Relaxed structures from a DFT study of the reaction O-H* + AlMe2(OiPr) → O-AlMe(OiPr)* + CH4 (first ligand exchange) on amorphous HfO2 with 6.7 OH per nm²

They can include metastable forms and reference structures, such as a clean host or a free molecule. Learned potentials proposed many of the starting structures, and made any amorphous part.

A slab (AlC5H27Hf28O64), relaxed in r2SCAN+rVV10 with the first 49 atoms held:
125
Lattice="11.0452 0 0 -0.3012 10.8186 0 0 0 30" pbc="T T F"
H 3.936 6.808 6
O 4.147 7.473 6.655
H 0.503 1.544 7.021
H 2.618 3.776 7.005
O 1.034 0.885 7.479
O 1.971 3.436 7.627
H 6.892 8.544 7.691
O 1.544 9.102 7.87
O 9.528 8.735 8.066
Hf 3.057 7.979 8.209
H 4.377 10.627 8.22
O 2.018 6.307 8.3
O 4.565 9.685 8.312
O 6.901 8.257 8.61
Hf -0.088 9.996 8.559
O 10.165 4.413 8.75
Hf 2.333 1.742 8.914
O 4.261 1.958 8.916
Hf 1.026 4.792 8.981
H 6.879 6.044 8.958
O 9.872 0.572 9.287
O 6.962 5.309 9.578
O 7.571 2.533 9.751
Hf 8.725 8.243 9.782
O 1.72 0.124 9.932
Hf 5.617 9.168 10.042
O 1.548 3.061 10.13
Hf 8.717 4.309 10.109
O 3.958 7.954 10.117
Hf 5.618 2.347 10.356
O 9.403 6.454 10.389
O 10.53 9.066 10.431
O 5.564 0.263 10.567
Hf 8.797 1.012 10.78
O 7.66 9.826 10.836
O 0.983 5.385 10.872
O 5.046 4.194 10.951
O 6.887 7.56 10.973
O 9.74 2.813 11.216
Hf 6.206 5.764 11.69
O 1.466 8.172 11.661
Hf 0.733 10.249 11.7
Hf -0.152 6.857 11.828
Hf 0.517 3.438 11.92
O 7.726 4.499 11.956
O 4.279 2.079 12.061
O 6.846 1.814 12.203
Hf 3.387 7.977 12.179
O 5.192 9.052 12.168
O 9.96 0.171 12.26
O 0.985 1.481 12.337
O 4.177 6.117 12.334
O 2.793 10.176 12.544
Hf 5.167 0.3 12.632
O 10.282 5.036 12.582
Hf 4.026 3.997 12.769
O 9.406 8.109 12.794
Hf 7.383 8.667 12.767
O 2.084 3.892 13.149
O 6.781 6.849 13.493
O 6.707 10.447 13.494
Hf 7.465 3.142 13.609
O 5.766 4.271 13.615
O 0.451 9.908 13.723
O 0.416 6.856 13.89
Hf 10.782 1.069 13.98
O -0.074 3.159 14.213
O 3.025 8.11 14.243
O 8.855 1.749 14.266
O 4.434 0.123 14.519
Hf 10.219 5.153 14.562
Hf 10.159 8.614 14.742
Hf 2.246 10.085 14.75
O 8.264 4.721 14.825
H 5.702 4.989 14.908
O 7.93 8.742 14.895
O 3.173 5.191 15.026
Hf 7.905 0.154 15.142
O 1.565 1.224 15.062
O 6.546 1.883 15.064
Hf 1.847 3.328 15.143
O 3.882 2.855 15.248
Hf 1.925 6.796 15.351
O 9.619 10.531 15.369
Hf 7.447 6.674 15.458
O 9.494 6.847 15.542
O 0.727 5.056 15.824
O 5.791 5.403 15.839
O 0.983 8.613 15.853
Hf 4.912 1.325 16.064
O 3.106 10.669 16.697
O 6.2 10.741 16.674
Hf 4.163 4.615 16.814
H 5.259 7.599 16.85
O 6.161 7.95 16.835
H 6.037 9.794 16.864
O 3.084 6.548 17.124
O 2.313 3.558 17.226
H 7.679 3.656 17.342
H 9.601 5.239 17.37
H 2.497 10.754 17.435
O 5.018 2.743 17.574
H 1.632 4.105 17.634
O 7.848 6.268 17.609
H 9.197 9.225 17.73
H 2.972 6.913 18.005
C 8.8 5.324 18.115
C 8.124 3.977 18.285
Al 7.134 7.733 18.405
H 5.349 2.939 18.455
C 8.46 9.179 18.54
H 8.847 3.225 18.61
H 7.989 10.166 18.597
O 4.758 5.052 18.654
H 7.331 4.055 19.034
H 4.867 5.857 19.161
H 9.938 6.781 19.238
C 9.422 5.833 19.403
H 9.037 9.069 19.466
H 10.144 5.109 19.785
H 4.919 7.755 19.814
C 5.986 7.573 20.003
H 8.658 5.975 20.173
H 6.062 6.625 20.545
H 6.283 8.35 20.715

A slab (AlC5H27Hf28O64), relaxed in r2SCAN+rVV10 with the first 49 atoms held:
125
Lattice="11.0452 0 0 -0.3012 10.8186 0 0 0 30" pbc="T T F"
H 3.936 6.808 6
O 4.147 7.473 6.655
H 0.503 1.544 7.021
H 2.618 3.776 7.005
O 1.034 0.885 7.479
O 1.971 3.436 7.627
H 6.892 8.544 7.691
O 1.544 9.102 7.87
O 9.528 8.735 8.066
Hf 3.057 7.979 8.209
H 4.377 10.627 8.22
O 2.018 6.307 8.3
O 4.565 9.685 8.312
O 6.901 8.257 8.61
Hf -0.088 9.996 8.559
O 10.165 4.413 8.75
Hf 2.333 1.742 8.914
O 4.261 1.958 8.916
Hf 1.026 4.792 8.981
H 6.879 6.044 8.958
O 9.872 0.572 9.287
O 6.962 5.309 9.578
O 7.571 2.533 9.751
Hf 8.725 8.243 9.782
O 1.72 0.124 9.932
Hf 5.617 9.168 10.042
O 1.548 3.061 10.13
Hf 8.717 4.309 10.109
O 3.958 7.954 10.117
Hf 5.618 2.347 10.356
O 9.403 6.454 10.389
O 10.53 9.066 10.431
O 5.564 0.263 10.567
Hf 8.797 1.012 10.78
O 7.66 9.826 10.836
O 0.983 5.385 10.872
O 5.046 4.194 10.951
O 6.887 7.56 10.973
O 9.74 2.813 11.216
Hf 6.206 5.764 11.69
O 1.466 8.172 11.661
Hf 0.733 10.249 11.7
Hf -0.152 6.857 11.828
Hf 0.517 3.438 11.92
O 7.726 4.499 11.956
O 4.279 2.079 12.061
O 6.846 1.814 12.203
Hf 3.387 7.977 12.179
O 5.192 9.052 12.168
O 9.946 0.186 12.255
O 0.992 1.491 12.348
O 4.181 6.129 12.352
O 2.785 10.177 12.54
O 10.281 5.053 12.587
Hf 5.192 0.306 12.651
Hf 4.031 3.96 12.811
O 9.398 8.108 12.808
Hf 7.373 8.717 12.765
O 2.056 4.029 13.148
O 6.774 6.885 13.459
Hf 7.468 3.108 13.619
O 5.806 4.326 13.6
O 6.684 10.444 13.61
O 0.445 9.905 13.713
O 0.397 6.865 13.918
Hf 10.731 1.068 13.974
O 10.945 3.162 14.167
O 2.989 8.133 14.262
O 8.813 1.718 14.41
O 4.399 0.134 14.51
Hf 10.247 5.145 14.568
Hf 10.147 8.603 14.746
Hf 2.228 10.091 14.735
O 3.824 2.878 14.814
O 8.292 4.714 14.817
H 5.762 4.969 14.852
O 7.903 8.706 14.902
O 6.452 1.928 15.011
O 1.494 1.258 15.087
Hf 1.838 3.325 15.078
O 3.227 5.325 15.094
Hf 7.873 0.091 15.342
Hf 7.496 6.651 15.334
O 9.62 10.494 15.28
Hf 1.881 6.842 15.385
O 9.51 6.823 15.624
O 0.763 5.005 15.821
O 5.857 5.432 15.792
Hf 4.755 1.492 15.947
O 0.961 8.652 15.869
O 3.314 0.001 16.68
O 6.248 0.188 16.72
Hf 4.186 4.922 16.824
O 2.604 3.456 17.124
H 9.178 1.126 17.222
O 6.977 7.384 17.237
O 2.857 6.564 17.252
H 2.648 0.143 17.36
O 5.184 3.087 17.377
H 6.141 3.199 17.415
O 8.203 10.011 17.429
H -0.217 10.428 17.435
H 5.833 10.367 17.437
H 1.911 3.75 17.725
H 6.253 6.855 17.673
C 9.172 0.327 17.997
H 2.996 7.095 18.04
C 10.625 0.01 18.313
O 5.065 5.853 18.422
Al 7.48 8.68 18.437
H 4.856 9.2 18.534
H 0.097 0.916 18.643
H 7.403 1.138 18.954
H 5.583 5.33 19.04
H 9.715 7.608 19.142
H 10.376 10.092 19.116
C 8.436 0.892 19.203
C 5.715 9.177 19.221
H 8.939 1.795 19.554
C 8.798 7.899 19.666
H 5.681 10.1 19.808
H 5.478 8.363 19.917
H 8.431 0.172 20.024
H 8.396 6.989 20.125
H 9.095 8.551 20.493

A slab (AlC5H27Hf28O64), relaxed in r2SCAN+rVV10 with the first 49 atoms held:
125
Lattice="11.0452 0 0 -0.3012 10.8186 0 0 0 30" pbc="T T F"
H 3.936 6.808 6
O 4.147 7.473 6.655
H 0.503 1.544 7.021
H 2.618 3.776 7.005
O 1.034 0.885 7.479
O 1.971 3.436 7.627
H 6.892 8.544 7.691
O 1.544 9.102 7.87
O 9.528 8.735 8.066
Hf 3.057 7.979 8.209
H 4.377 10.627 8.22
O 2.018 6.307 8.3
O 4.565 9.685 8.312
O 6.901 8.257 8.61
Hf -0.088 9.996 8.559
O 10.165 4.413 8.75
Hf 2.333 1.742 8.914
O 4.261 1.958 8.916
Hf 1.026 4.792 8.981
H 6.879 6.044 8.958
O 9.872 0.572 9.287
O 6.962 5.309 9.578
O 7.571 2.533 9.751
Hf 8.725 8.243 9.782
O 1.72 0.124 9.932
Hf 5.617 9.168 10.042
O 1.548 3.061 10.13
Hf 8.717 4.309 10.109
O 3.958 7.954 10.117
Hf 5.618 2.347 10.356
O 9.403 6.454 10.389
O 10.53 9.066 10.431
O 5.564 0.263 10.567
Hf 8.797 1.012 10.78
O 7.66 9.826 10.836
O 0.983 5.385 10.872
O 5.046 4.194 10.951
O 6.887 7.56 10.973
O 9.74 2.813 11.216
Hf 6.206 5.764 11.69
O 1.466 8.172 11.661
Hf 0.733 10.249 11.7
Hf -0.152 6.857 11.828
Hf 0.517 3.438 11.92
O 7.726 4.499 11.956
O 4.279 2.079 12.061
O 6.846 1.814 12.203
Hf 3.387 7.977 12.179
O 5.192 9.052 12.168
O 9.958 0.17 12.265
O 0.981 1.492 12.339
O 4.159 6.126 12.362
Hf 5.161 0.305 12.643
O 10.28 5.046 12.602
O 2.794 10.192 12.566
Hf 7.389 8.708 12.742
Hf 4.002 3.935 12.826
O 9.431 8.097 12.804
O 2.034 3.98 13.205
O 6.763 6.915 13.464
O 6.698 10.471 13.49
Hf 7.467 3.156 13.584
O 5.791 4.342 13.586
O 0.456 9.912 13.723
O 0.444 6.823 13.942
Hf 10.77 1.074 13.977
O 8.85 1.758 14.264
O -0.059 3.175 14.253
O 3.036 8.123 14.26
O 4.479 0.119 14.551
Hf 10.228 5.142 14.58
O 3.861 2.787 14.733
Hf 10.164 8.631 14.746
Hf 2.277 10.122 14.745
O 8.295 4.739 14.772
H 5.775 4.987 14.817
O 7.95 8.793 14.839
O 1.595 1.199 15.017
O 6.523 1.923 15.019
Hf 7.87 0.182 15.152
Hf 1.865 3.256 15.209
O 3.124 5.187 15.212
Hf 7.469 6.767 15.385
Hf 1.951 6.883 15.391
O 9.613 10.543 15.368
O 9.509 6.866 15.595
O 5.856 5.468 15.752
O 0.995 8.667 15.874
Hf 4.805 1.538 15.986
O 0.688 5.081 16.046
O 3.403 0 16.701
O 6.464 0.066 16.693
Hf 4.31 4.926 16.88
H 0.363 0.776 17.013
H 9.103 1.862 16.971
O 6.773 7.673 17.015
O 0.443 2.808 17.106
O 3.046 3.165 17.082
H 6.001 9.998 17.051
H 6.46 3.297 17.165
H 8.526 4.395 17.202
O 3.051 6.682 17.179
O 5.512 3.147 17.266
H 2.77 0.082 17.42
C 0.059 1.565 17.705
Al 0.073 4.489 17.675
H 6.223 7.201 17.658
H 2.463 3.03 17.838
C 9.593 1.494 17.879
C 9.188 4.824 17.961
H 8.981 5.898 18.02
H 3.167 7.177 17.993
H 9.279 0.467 18.077
O 4.991 5.764 18.574
H 9.25 2.121 18.705
H 1.855 1.368 18.928
H 8.893 4.397 18.927
C 0.766 1.356 19.038
H 5.656 5.299 19.089
C 1.152 5.074 19.217
H 2.221 4.839 19.252
H 1.085 6.164 19.314
H 0.49 0.391 19.467
H 0.495 2.137 19.753
H 0.718 4.668 20.138

A slab (AlC5H27Hf28O64), relaxed in r2SCAN+rVV10 with the first 49 atoms held:
125
Lattice="11.0452 0 0 -0.3012 10.8186 0 0 0 30" pbc="T T F"
H 3.936 6.808 6
O 4.146 7.474 6.655
H 0.503 1.544 7.021
H 2.618 3.776 7.006
O 1.034 0.885 7.479
O 1.971 3.436 7.627
H 6.892 8.544 7.691
O 1.544 9.102 7.87
O 9.528 8.735 8.066
Hf 3.057 7.979 8.209
H 4.377 10.627 8.22
O 2.018 6.307 8.3
O 4.565 9.685 8.312
O 6.901 8.256 8.61
Hf -0.088 9.996 8.558
O 10.165 4.413 8.75
Hf 2.333 1.742 8.914
O 4.261 1.958 8.916
Hf 1.026 4.792 8.981
H 6.879 6.044 8.958
O 9.872 0.572 9.287
O 6.962 5.309 9.578
O 7.57 2.533 9.751
Hf 8.725 8.243 9.782
O 1.72 0.124 9.932
Hf 5.617 9.168 10.042
O 1.548 3.061 10.13
Hf 8.717 4.309 10.109
O 3.958 7.954 10.117
Hf 5.618 2.347 10.356
O 9.403 6.454 10.39
O 10.53 9.066 10.431
O 5.564 0.263 10.567
Hf 8.797 1.012 10.78
O 7.66 9.826 10.836
O 0.983 5.385 10.872
O 5.046 4.194 10.951
O 6.887 7.56 10.973
O 9.74 2.813 11.216
Hf 6.206 5.764 11.69
O 1.466 8.172 11.661
Hf 0.732 10.249 11.7
Hf -0.152 6.857 11.828
Hf 0.517 3.438 11.92
O 7.726 4.499 11.956
O 4.279 2.08 12.061
O 6.846 1.814 12.203
Hf 3.387 7.977 12.179
O 5.192 9.052 12.168
O 9.972 0.164 12.244
O 0.994 1.484 12.335
O 4.179 6.114 12.336
O 2.797 10.17 12.55
Hf 5.184 0.297 12.647
O 10.292 5.043 12.592
Hf 4.027 3.992 12.769
O 9.4 8.097 12.791
Hf 7.378 8.731 12.757
O 2.083 3.908 13.16
O 6.74 6.896 13.469
O 6.685 10.466 13.538
Hf 7.47 3.117 13.611
O 5.772 4.249 13.613
O 0.455 9.896 13.718
O 0.372 6.873 13.926
Hf 10.791 1.062 13.969
O 8.855 1.719 14.241
O -0.083 3.16 14.208
O 3.001 8.101 14.246
O 4.428 0.108 14.536
Hf 10.202 5.155 14.577
Hf 10.146 8.585 14.742
O 8.265 4.691 14.793
Hf 2.237 10.069 14.754
H 5.811 4.83 14.946
O 7.952 8.774 14.858
O 3.195 5.223 15.045
O 1.558 1.24 15.065
O 6.522 1.839 15.084
Hf 1.837 3.335 15.144
Hf 7.969 0.167 15.233
O 3.878 2.861 15.198
O 9.671 10.513 15.346
Hf 7.383 6.704 15.356
Hf 1.905 6.806 15.383
O 9.424 6.831 15.626
O 0.721 5.042 15.822
O 5.892 5.277 15.865
O 0.981 8.622 15.865
Hf 4.855 1.369 16.03
H 9.85 2.275 16.475
H 5.994 9.435 16.726
O 3.066 10.723 16.706
Hf 4.169 4.713 16.817
O 6.373 7.745 16.772
O 6.145 10.428 16.77
O 8.362 1.095 17.208
O 2.351 3.578 17.229
O 2.903 6.461 17.198
H 2.738 0.012 17.425
H 8.016 3.67 17.391
H 5.825 7.234 17.389
C 9.415 2.036 17.454
O 5.01 2.839 17.559
H 1.675 4.159 17.599
H 10.838 0.482 17.88
C 8.831 3.316 18.027
H 3.077 6.931 18.017
H 9.598 4.095 18.076
H 8.796 8.873 18.139
Al 7.428 0.017 18.327
C 10.489 1.414 18.327
H 0.295 2.092 18.428
H 5.355 2.751 18.451
O 4.909 5.608 18.472
H 5.679 5.281 18.942
C 8.178 9.304 18.933
H 8.453 3.149 19.039
H 10.101 1.202 19.327
H 7.543 8.495 19.307
H 5.215 0.846 19.463
C 6.289 0.912 19.672
H 8.855 9.581 19.749
H 6.53 1.967 19.845
H 6.429 0.419 20.639

A slab (H14Hf28O63), relaxed in r2SCAN+rVV10 with the first 49 atoms held:
105
Lattice="11.0452 0 0 -0.3012 10.8186 0 0 0 30" pbc="T T F"
H 3.936 6.808 6
O 4.146 7.474 6.655
H 0.503 1.544 7.021
H 2.618 3.776 7.006
O 1.034 0.885 7.479
O 1.971 3.436 7.627
H 6.892 8.544 7.691
O 1.544 9.102 7.87
O 9.528 8.735 8.066
Hf 3.057 7.979 8.209
H 4.377 10.627 8.22
O 2.018 6.307 8.3
O 4.565 9.685 8.312
O 6.901 8.256 8.61
Hf -0.088 9.996 8.558
O 10.165 4.413 8.75
Hf 2.333 1.742 8.914
O 4.261 1.958 8.916
Hf 1.026 4.792 8.981
H 6.879 6.044 8.958
O 9.872 0.572 9.287
O 6.962 5.309 9.578
O 7.57 2.533 9.751
Hf 8.725 8.243 9.782
O 1.72 0.124 9.932
Hf 5.617 9.168 10.042
O 1.548 3.061 10.13
Hf 8.717 4.309 10.109
O 3.958 7.954 10.117
Hf 5.618 2.347 10.356
O 9.403 6.454 10.39
O 10.53 9.066 10.431
O 5.564 0.263 10.567
Hf 8.797 1.012 10.78
O 7.66 9.826 10.836
O 0.983 5.385 10.872
O 5.046 4.194 10.951
O 6.887 7.56 10.973
O 9.74 2.813 11.216
Hf 6.206 5.764 11.69
O 1.466 8.172 11.661
Hf 0.732 10.249 11.7
Hf -0.152 6.857 11.828
Hf 0.517 3.438 11.92
O 7.726 4.499 11.956
O 4.279 2.08 12.061
O 6.846 1.814 12.203
Hf 3.387 7.977 12.179
O 5.192 9.052 12.168
O 9.961 0.166 12.261
O 0.984 1.48 12.34
O 4.173 6.113 12.332
O 2.795 10.18 12.55
Hf 5.156 0.299 12.636
O 10.295 5.038 12.593
Hf 7.384 8.695 12.744
Hf 4.031 3.997 12.773
O 9.407 8.094 12.792
O 2.088 3.897 13.16
O 6.737 6.885 13.467
O 6.696 10.46 13.482
Hf 7.478 3.128 13.609
O 5.776 4.256 13.615
O 0.45 9.903 13.728
O 0.391 6.869 13.913
Hf 10.789 1.063 13.989
O -0.069 3.154 14.222
O 3.017 8.11 14.239
O 8.861 1.729 14.262
O 4.44 0.131 14.534
Hf 10.225 5.149 14.578
O 8.28 4.701 14.808
Hf 10.156 8.598 14.752
O 7.939 8.761 14.837
Hf 2.249 10.087 14.76
H 5.78 4.891 14.937
O 3.202 5.208 15.045
Hf 7.911 0.131 15.138
O 1.567 1.223 15.073
O 6.559 1.863 15.077
O 3.894 2.849 15.246
Hf 1.865 3.327 15.155
Hf 7.43 6.691 15.376
Hf 1.922 6.802 15.36
O 9.627 10.52 15.391
O 9.468 6.838 15.613
O 0.745 5.046 15.819
O 5.869 5.334 15.855
O 0.994 8.619 15.861
Hf 4.924 1.339 16.076
O 3.105 10.7 16.712
O 6.244 10.714 16.708
Hf 4.187 4.688 16.826
O 6.697 7.64 16.985
H 6.151 9.792 17.011
O 2.358 3.58 17.239
O 2.953 6.491 17.177
H 2.481 10.808 17.435
O 5.053 2.815 17.57
H 1.674 4.141 17.621
H 6.196 7.093 17.602
H 2.989 7.032 17.966
H 5.497 2.972 18.407
O 4.947 5.292 18.579
H 4.725 5.962 19.223

A slab (AlC4H23Hf28O64), relaxed in r2SCAN+rVV10 with the first 49 atoms held:
120
Lattice="11.0452 0 0 -0.3012 10.8186 0 0 0 30" pbc="T T F"
H 3.936 6.808 6
O 4.147 7.473 6.655
H 0.503 1.544 7.021
H 2.618 3.776 7.005
O 1.034 0.885 7.479
O 1.971 3.436 7.627
H 6.892 8.544 7.691
O 1.544 9.102 7.87
O 9.528 8.735 8.066
Hf 3.057 7.979 8.209
H 4.377 10.627 8.22
O 2.018 6.307 8.3
O 4.565 9.685 8.312
O 6.901 8.257 8.61
Hf -0.088 9.996 8.559
O 10.165 4.413 8.75
Hf 2.333 1.742 8.914
O 4.261 1.958 8.916
Hf 1.026 4.792 8.981
H 6.879 6.044 8.958
O 9.872 0.572 9.287
O 6.962 5.309 9.578
O 7.571 2.533 9.751
Hf 8.725 8.243 9.782
O 1.72 0.124 9.932
Hf 5.617 9.168 10.042
O 1.548 3.061 10.13
Hf 8.717 4.309 10.109
O 3.958 7.954 10.117
Hf 5.618 2.347 10.356
O 9.403 6.454 10.389
O 10.53 9.066 10.431
O 5.564 0.263 10.567
Hf 8.797 1.012 10.78
O 7.66 9.826 10.836
O 0.983 5.385 10.872
O 5.046 4.194 10.951
O 6.887 7.56 10.973
O 9.74 2.813 11.216
Hf 6.206 5.764 11.69
O 1.466 8.172 11.661
Hf 0.733 10.249 11.7
Hf -0.152 6.857 11.828
Hf 0.517 3.438 11.92
O 7.726 4.499 11.956
O 4.279 2.079 12.061
O 6.846 1.814 12.203
Hf 3.387 7.977 12.179
O 5.192 9.052 12.168
O 9.968 0.18 12.258
O 1.001 1.49 12.347
O 4.178 6.125 12.344
Hf 5.162 0.299 12.634
O 10.277 5.041 12.579
O 2.79 10.184 12.559
Hf 4.031 3.967 12.802
O 9.405 8.116 12.79
Hf 7.384 8.682 12.756
O 2.069 3.994 13.155
O 6.772 6.871 13.48
O 6.705 10.456 13.49
Hf 7.485 3.151 13.584
O 5.799 4.293 13.577
O 0.446 9.921 13.727
O 0.395 6.87 13.899
Hf 10.783 1.074 13.988
O -0.067 3.16 14.192
O 8.855 1.747 14.276
O 3.036 8.123 14.275
O 4.471 0.079 14.538
Hf 10.222 5.155 14.559
Hf 10.146 8.625 14.742
O 8.276 4.725 14.815
Hf 2.246 10.096 14.761
O 3.863 2.822 14.948
H 5.761 4.88 14.907
O 7.938 8.761 14.884
O 6.537 1.911 15.031
Hf 7.891 0.164 15.145
O 1.549 1.239 15.084
Hf 1.868 3.34 15.12
O 3.219 5.274 15.102
Hf 7.434 6.688 15.422
Hf 1.885 6.81 15.365
O 9.608 10.54 15.39
O 9.485 6.85 15.562
O 0.73 5.028 15.815
O 5.864 5.305 15.828
O 0.975 8.648 15.85
Hf 4.869 1.437 15.982
H 5.019 7.981 16.003
O 5.852 7.908 16.485
O 6.514 0.058 16.725
O 3.105 10.768 16.698
Hf 4.186 4.854 16.905
H 6 9.983 17.037
O 2.45 3.549 17.191
O 2.752 6.525 17.242
H 2.783 0.088 17.418
H 8.03 4.032 17.384
O 5.039 2.94 17.492
H 1.733 4.042 17.609
O 7.638 6.634 17.606
H 9.557 5.982 17.778
H 5.822 3.034 18.043
H 2.82 7.023 18.058
Al 6.008 7.198 18.175
C 8.621 5.882 18.337
C 8.216 4.416 18.39
O 4.999 5.81 18.387
H 9.007 3.821 18.854
H 7.306 4.311 18.989
H 5.015 9.21 19.406
H 6.765 9.341 19.4
C 5.94 8.628 19.5
C 8.799 6.477 19.72
H 9.049 7.537 19.656
H 9.603 5.962 20.25
H 7.885 6.37 20.311
H 5.964 8.254 20.527

A slab (AlC4H23Hf28O64), relaxed in r2SCAN+rVV10 with the first 49 atoms held:
120
Lattice="11.0452 0 0 -0.3012 10.8186 0 0 0 30" pbc="T T F"
H 3.936 6.808 6
O 4.147 7.473 6.655
H 0.503 1.544 7.021
H 2.618 3.776 7.005
O 1.034 0.885 7.479
O 1.971 3.436 7.627
H 6.892 8.544 7.691
O 1.544 9.102 7.87
O 9.528 8.735 8.066
Hf 3.057 7.979 8.209
H 4.377 10.627 8.22
O 2.018 6.307 8.3
O 4.565 9.685 8.312
O 6.901 8.257 8.61
Hf -0.088 9.996 8.559
O 10.165 4.413 8.75
Hf 2.333 1.742 8.914
O 4.261 1.958 8.916
Hf 1.026 4.792 8.981
H 6.879 6.044 8.958
O 9.872 0.572 9.287
O 6.962 5.309 9.578
O 7.571 2.533 9.751
Hf 8.725 8.243 9.782
O 1.72 0.124 9.932
Hf 5.617 9.168 10.042
O 1.548 3.061 10.13
Hf 8.717 4.309 10.109
O 3.958 7.954 10.117
Hf 5.618 2.347 10.356
O 9.403 6.454 10.389
O 10.53 9.066 10.431
O 5.564 0.263 10.567
Hf 8.797 1.012 10.78
O 7.66 9.826 10.836
O 0.983 5.385 10.872
O 5.046 4.194 10.951
O 6.887 7.56 10.973
O 9.74 2.813 11.216
Hf 6.206 5.764 11.69
O 1.466 8.172 11.661
Hf 0.733 10.249 11.7
Hf -0.152 6.857 11.828
Hf 0.517 3.438 11.92
O 7.726 4.499 11.956
O 4.279 2.079 12.061
O 6.846 1.814 12.203
Hf 3.387 7.977 12.179
O 5.192 9.052 12.168
O 9.968 0.179 12.258
O 1.001 1.49 12.348
O 4.178 6.126 12.344
Hf 5.163 0.3 12.635
O 10.277 5.041 12.574
O 2.789 10.182 12.56
Hf 4.033 3.968 12.803
O 9.403 8.114 12.788
Hf 7.382 8.681 12.759
O 2.07 3.998 13.159
O 6.768 6.871 13.481
O 6.702 10.456 13.493
Hf 7.485 3.149 13.584
O 5.799 4.291 13.579
O 0.444 9.92 13.728
O 0.393 6.872 13.897
Hf 10.779 1.071 13.987
O -0.072 3.157 14.186
O 8.851 1.742 14.277
O 3.043 8.126 14.282
O 4.465 0.085 14.538
Hf 10.22 5.155 14.551
Hf 10.14 8.622 14.741
O 8.275 4.727 14.799
Hf 2.243 10.095 14.761
H 5.785 4.839 14.938
O 7.94 8.761 14.883
O 6.533 1.91 15.029
O 3.862 2.831 14.954
Hf 7.888 0.16 15.148
O 1.545 1.239 15.086
Hf 1.864 3.333 15.119
O 3.237 5.292 15.107
Hf 7.429 6.672 15.42
Hf 1.881 6.809 15.366
O 9.607 10.539 15.392
O 9.481 6.843 15.56
O 0.733 5.026 15.799
H 4.94 7.974 15.8
O 5.896 5.253 15.86
O 0.971 8.646 15.85
Hf 4.867 1.44 15.982
O 5.74 7.898 16.336
O 6.508 0.069 16.73
O 3.102 10.769 16.697
Hf 4.177 4.854 16.905
H 5.968 10.005 17.05
O 2.434 3.554 17.189
O 2.701 6.505 17.256
H 2.782 0.088 17.418
O 5.013 2.932 17.509
H 9.656 4.956 17.457
H 1.719 4.058 17.597
O 7.553 6.823 17.594
H 8.077 4.292 17.926
H 10.198 7.35 17.947
H 5.746 3 18.126
H 2.758 7.005 18.071
Al 5.87 7.308 18.06
C 8.912 4.913 18.255
O 4.978 5.858 18.36
C 8.434 6.309 18.612
C 9.577 7.279 18.842
H 9.381 4.444 19.123
H 9.194 8.271 19.084
H 4.784 9.303 19.26
H 6.527 9.505 19.281
C 5.73 8.759 19.362
H 7.836 6.239 19.533
H 10.2 6.938 19.672
H 5.754 8.377 20.387

A slab (AlC4H23Hf28O64), relaxed in r2SCAN+rVV10 with the first 49 atoms held:
120
Lattice="11.0452 0 0 -0.3012 10.8186 0 0 0 30" pbc="T T F"
H 3.936 6.808 6
O 4.146 7.474 6.655
H 0.503 1.544 7.021
H 2.618 3.776 7.006
O 1.034 0.885 7.479
O 1.971 3.436 7.627
H 6.892 8.544 7.691
O 1.544 9.102 7.87
O 9.528 8.735 8.066
Hf 3.057 7.979 8.209
H 4.377 10.627 8.22
O 2.018 6.307 8.3
O 4.565 9.685 8.312
O 6.901 8.256 8.61
Hf -0.088 9.996 8.558
O 10.165 4.413 8.75
Hf 2.333 1.742 8.914
O 4.261 1.958 8.916
Hf 1.026 4.792 8.981
H 6.879 6.044 8.958
O 9.872 0.572 9.287
O 6.962 5.309 9.578
O 7.57 2.533 9.751
Hf 8.725 8.243 9.782
O 1.72 0.124 9.932
Hf 5.617 9.168 10.042
O 1.548 3.061 10.13
Hf 8.717 4.309 10.109
O 3.958 7.954 10.117
Hf 5.618 2.347 10.356
O 9.403 6.454 10.39
O 10.53 9.066 10.431
O 5.564 0.263 10.567
Hf 8.797 1.012 10.78
O 7.66 9.826 10.836
O 0.983 5.385 10.872
O 5.046 4.194 10.951
O 6.887 7.56 10.973
O 9.74 2.813 11.216
Hf 6.206 5.764 11.69
O 1.466 8.172 11.661
Hf 0.732 10.249 11.7
Hf -0.152 6.857 11.828
Hf 0.517 3.438 11.92
O 7.726 4.499 11.956
O 4.279 2.08 12.061
O 6.846 1.814 12.203
Hf 3.387 7.977 12.179
O 5.192 9.052 12.168
O 9.968 0.18 12.258
O 1.001 1.491 12.347
O 4.178 6.126 12.344
Hf 5.162 0.299 12.635
O 10.277 5.042 12.579
O 2.79 10.185 12.56
Hf 4.031 3.966 12.803
O 9.406 8.116 12.79
Hf 7.384 8.682 12.756
O 2.069 3.996 13.155
O 6.773 6.871 13.48
O 6.705 10.457 13.49
Hf 7.485 3.152 13.584
O 5.799 4.293 13.577
O 0.446 9.922 13.727
O 0.396 6.87 13.898
Hf 10.783 1.074 13.988
O -0.068 3.16 14.192
O 8.855 1.747 14.275
O 3.036 8.123 14.275
O 4.473 0.077 14.539
Hf 10.222 5.155 14.559
Hf 10.146 8.626 14.742
O 8.276 4.725 14.818
Hf 2.246 10.096 14.761
O 3.862 2.82 14.941
H 5.758 4.882 14.907
O 7.937 8.762 14.883
O 6.537 1.911 15.032
Hf 7.891 0.164 15.145
O 1.548 1.239 15.085
Hf 1.868 3.34 15.119
O 3.219 5.275 15.104
Hf 7.435 6.687 15.422
Hf 1.885 6.81 15.365
O 9.608 10.541 15.39
O 9.486 6.851 15.56
O 0.73 5.028 15.815
O 5.861 5.308 15.827
O 0.975 8.649 15.849
Hf 4.868 1.439 15.98
H 5.028 7.983 16.018
O 5.863 7.909 16.496
O 6.514 0.061 16.727
O 3.103 10.769 16.698
Hf 4.185 4.857 16.907
H 6.003 9.988 17.045
O 2.452 3.546 17.19
O 2.751 6.527 17.243
H 2.777 0.095 17.413
H 7.971 4.002 17.402
O 5.041 2.943 17.49
H 1.734 4.035 17.611
O 7.644 6.616 17.604
H 9.548 5.913 17.746
H 5.831 3.038 18.03
H 2.818 7.026 18.058
Al 6.021 7.191 18.181
C 8.621 5.845 18.324
C 8.179 4.391 18.402
O 5 5.813 18.389
H 8.961 3.781 18.861
H 7.276 4.316 19.015
H 5.057 9.21 19.427
H 6.809 9.32 19.41
C 5.976 8.618 19.513
H 9.127 7.503 19.61
C 8.847 6.452 19.694
H 9.646 5.921 20.215
H 7.943 6.382 20.306
H 6.002 8.239 20.539
